Relaxed point defects in SrGe2O5 (Cmce)

Each is one defect in a periodic cell, named by the atoms that it adds and removes. Nearby atoms may have rearranged, and its site needn't be the most stable one. Unless it was free, the lattice is the bulk crystal's, which may come from another functional.

One O vacancy (Ge32O79Sr16), relaxed in r2SCAN:
127
Lattice="10.9255 0 0 -16.3882 9.7257 0 0 0 13.7677" pbc="T T T"
Sr 0 1.572 1.14
Sr 5.463 1.565 1.135
O -4.054 3.939 1.197
O -1.409 3.947 1.196
O 1.409 3.947 1.196
O 4.054 3.939 1.197
Sr -8.207 6.421 1.167
Sr -2.719 6.421 1.167
O -12.244 8.819 1.209
O -9.607 8.819 1.209
O -6.783 8.809 1.222
O -4.143 8.809 1.222
O -2.717 1.615 1.279
O 2.717 1.615 1.279
O -10.925 6.487 1.294
O -5.463 6.488 1.302
Ge -5.463 4.8 1.869
Ge 0 4.805 1.874
Ge -13.655 9.67 1.888
Ge -8.196 9.67 1.888
Ge -2.73 3.169 2.45
Ge 2.73 3.169 2.45
Ge -10.925 8.038 2.465
Ge -5.463 8.034 2.49
O -2.73 4.813 3.263
O 2.73 4.813 3.263
O -10.925 9.682 3.275
O -5.463 9.671 3.301
O -1.362 2.427 3.428
O 1.362 2.427 3.428
O 4.094 2.428 3.436
O 6.831 2.428 3.436
O -12.294 7.296 3.439
O -9.557 7.296 3.439
O -6.83 7.287 3.458
O -4.096 7.287 3.458
O -5.463 4.813 3.599
O 0 4.816 3.604
O -13.66 9.68 3.618
O -8.191 9.68 3.618
Ge 0 3.171 4.413
Ge 5.463 3.174 4.419
Ge -8.198 8.037 4.434
Ge -2.727 8.037 4.434
Ge -2.727 4.814 4.995
Ge 2.727 4.814 4.995
Ge -10.925 9.681 5.005
Ge -5.463 9.672 5.036
O 0 1.632 5.588
O 5.463 1.633 5.584
O -8.202 6.486 5.586
O -2.723 6.486 5.586
O -1.322 3.947 5.669
O 1.322 3.947 5.669
O -4.143 3.966 5.674
O 4.143 3.966 5.674
Sr -5.463 6.423 5.739
O -12.334 8.82 5.681
O -9.517 8.82 5.681
O -6.876 8.809 5.699
O -4.05 8.809 5.699
Sr 2.729 1.585 5.753
Sr 8.196 1.585 5.753
Sr 0 6.453 5.775
Sr 0 3.286 7.983
Sr -13.72 8.214 8.03
Sr -8.131 8.214 8.03
O 4.054 0.913 8.074
O 6.872 0.913 8.074
O -1.399 0.982 8.125
O 1.399 0.982 8.125
Sr -5.463 3.306 8.063
O -9.61 5.789 8.079
O -1.315 5.789 8.079
O -6.79 5.871 8.113
O -4.136 5.871 8.113
O -2.759 3.283 8.172
O 2.759 3.283 8.172
O -10.925 8.1 8.177
O -5.463 8.223 8.326
Ge 5.463 0.05 8.745
Ge -8.189 4.959 8.75
Ge -2.737 4.959 8.75
Ge 0 0.177 9.076
Ge -2.723 1.704 9.313
Ge 2.723 1.704 9.313
Ge -10.925 6.556 9.343
Ge -5.463 6.636 9.389
O 2.682 0.037 10.133
O 8.244 0.037 10.133
O 0 4.896 10.141
O -5.463 4.956 10.153
O 4.104 2.421 10.3
O 6.821 2.421 10.3
O -9.557 7.287 10.335
O -1.368 7.287 10.335
O -1.415 2.461 10.378
O 1.415 2.461 10.378
O -6.805 7.348 10.437
O -4.121 7.348 10.437
O 5.463 0.035 10.48
O -8.17 4.926 10.481
O -2.755 4.926 10.481
Ge 0 1.634 11.218
Ge 5.463 1.677 11.288
Ge -8.201 6.541 11.33
Ge -2.725 6.541 11.33
Ge -5.463 4.908 11.885
Ge 0 4.851 11.873
Ge -13.636 9.719 11.86
Ge -8.215 9.719 11.86
O 1.255 0.744 12.456
O 9.671 0.744 12.456
O 4.125 0.901 12.542
O 6.8 0.901 12.542
O 0 3.165 12.461
O 5.463 3.221 12.45
O -8.253 8.065 12.508
O -2.672 8.065 12.508
Sr -2.735 3.277 12.589
Sr 2.735 3.277 12.589
O -9.521 5.717 12.558
O -6.879 5.737 12.588
O -4.047 5.737 12.588
O -1.404 5.717 12.558
Sr -10.925 8.098 12.636
Sr -5.463 8.076 12.777
